Relaxed structures from a DFT study of SiH3F adsorbed on Ru/Si-terminated CsCl-type RuSi(110)

They can include metastable forms and reference structures, such as a clean host or a free molecule. Learned potentials proposed many of the starting structures, and made any amorphous part.

A slab (FH3Ru32Si33), relaxed in rev-vdW-DF2 with the first 32 atoms held:
69
Lattice="10.1525 0 0 -3.3842 9.5719 0 0 0 22.5" pbc="T T F"
Ru 0.846 1.196 6
Si 3.384 1.196 6
Ru 5.922 1.196 6
Si 8.46 1.196 6
Si 0 3.59 6
Ru 2.538 3.59 6
Si 5.076 3.59 6
Ru 7.614 3.59 6
Ru -0.846 5.982 6
Si 1.692 5.982 6
Ru 4.23 5.982 6
Si 6.768 5.982 6
Si -1.692 8.375 6
Ru 0.846 8.375 6
Si 3.384 8.375 6
Ru 5.922 8.375 6
Si 0 0 8.072
Ru 2.538 0 8.072
Si 5.076 0 8.072
Ru 7.614 0 8.072
Ru -0.846 2.393 8.072
Si 1.692 2.393 8.072
Ru 4.23 2.393 8.072
Si 6.768 2.393 8.072
Si -1.692 4.786 8.072
Ru 0.846 4.786 8.072
Si 3.384 4.786 8.072
Ru 5.922 4.786 8.072
Ru -2.538 7.179 8.072
Si 0 7.179 8.072
Ru 2.538 7.179 8.072
Si 5.076 7.179 8.072
Ru 0.849 1.199 10.083
Ru 5.918 1.195 10.082
Ru 2.497 3.62 10.138
Ru 7.615 3.595 10.082
Ru -0.802 5.953 10.14
Ru 4.187 6.012 10.138
Ru 0.889 8.344 10.14
Ru 5.921 8.372 10.083
Si 3.383 1.198 10.178
Si 8.46 1.197 10.166
Si -0.019 3.56 10.16
Si 5.087 3.582 10.183
Si 1.693 5.981 10.178
Si 6.767 5.983 10.178
Si -1.705 8.384 10.183
Si 3.405 8.403 10.16
Ru 2.53 0.026 12.121
Ru 7.617 0.007 12.109
Ru 4.238 2.368 12.122
Ru 9.3 2.388 12.109
Ru 5.949 4.787 12.122
Ru 7.587 7.178 12.122
Si 3.457 4.735 12.208
Si -0.075 7.232 12.201
Si 5.068 -0.001 12.268
Si 1.7 2.392 12.279
Si 6.761 2.398 12.276
Si -1.694 4.794 12.268
Ru 0.851 4.781 12.312
Ru 2.545 7.176 12.314
Si 5.081 7.172 12.279
Si -3.377 9.567 12.278
H 0.618 4.548 13.96
H 2.692 7.477 13.96
Si 1.651 6.013 14.247
F 2.717 5.26 15.209
H 0.71 6.678 15.187

A slab (FH3Ru32Si33), relaxed in rev-vdW-DF2 with the first 32 atoms held:
69
Lattice="10.1525 0 0 -3.3842 9.5719 0 0 0 22.5" pbc="T T F"
Ru 0.846 1.196 6
Si 3.384 1.196 6
Ru 5.922 1.196 6
Si 8.46 1.196 6
Si 0 3.59 6
Ru 2.538 3.59 6
Si 5.076 3.59 6
Ru 7.614 3.59 6
Ru -0.846 5.982 6
Si 1.692 5.982 6
Ru 4.23 5.982 6
Si 6.768 5.982 6
Si -1.692 8.375 6
Ru 0.846 8.375 6
Si 3.384 8.375 6
Ru 5.922 8.375 6
Si 0 0 8.072
Ru 2.538 0 8.072
Si 5.076 0 8.072
Ru 7.614 0 8.072
Ru -0.846 2.393 8.072
Si 1.692 2.393 8.072
Ru 4.23 2.393 8.072
Si 6.768 2.393 8.072
Si -1.692 4.786 8.072
Ru 0.846 4.786 8.072
Si 3.384 4.786 8.072
Ru 5.922 4.786 8.072
Ru -2.538 7.179 8.072
Si 0 7.179 8.072
Ru 2.538 7.179 8.072
Si 5.076 7.179 8.072
Ru 0.842 1.207 10.101
Ru 5.922 1.198 10.082
Ru 2.48 3.63 10.149
Ru 7.625 3.589 10.101
Ru -0.79 5.941 10.148
Ru 4.234 5.974 10.093
Ru 0.838 8.375 10.094
Ru 5.923 8.377 10.082
Si 3.387 1.19 10.184
Si 8.457 1.192 10.183
Si -0.026 3.552 10.16
Si 5.085 3.589 10.181
Si 1.712 6.012 10.151
Si 6.762 5.983 10.184
Si -1.695 8.383 10.181
Si 3.384 8.376 10.171
Ru 2.531 0.002 12.135
Ru -0.842 2.396 12.143
Ru 4.24 2.392 12.114
Ru 5.929 4.779 12.135
Ru 2.532 7.165 12.112
Ru 7.608 7.191 12.114
Ru 4.219 9.559 12.113
Si 1.732 2.387 12.24
Si 3.419 4.772 12.241
Si 8.441 4.823 12.24
Si -0.024 7.205 12.245
Si 5.069 0 12.283
Si 6.756 2.381 12.264
Si 5.079 7.173 12.282
Si 6.761 9.557 12.265
Ru 0.841 4.789 12.392
H 1.369 5.469 13.789
F -0.638 2.708 14.636
Si 0.329 4.066 14.649
H 1.504 3.619 15.452
H -0.476 5.032 15.454
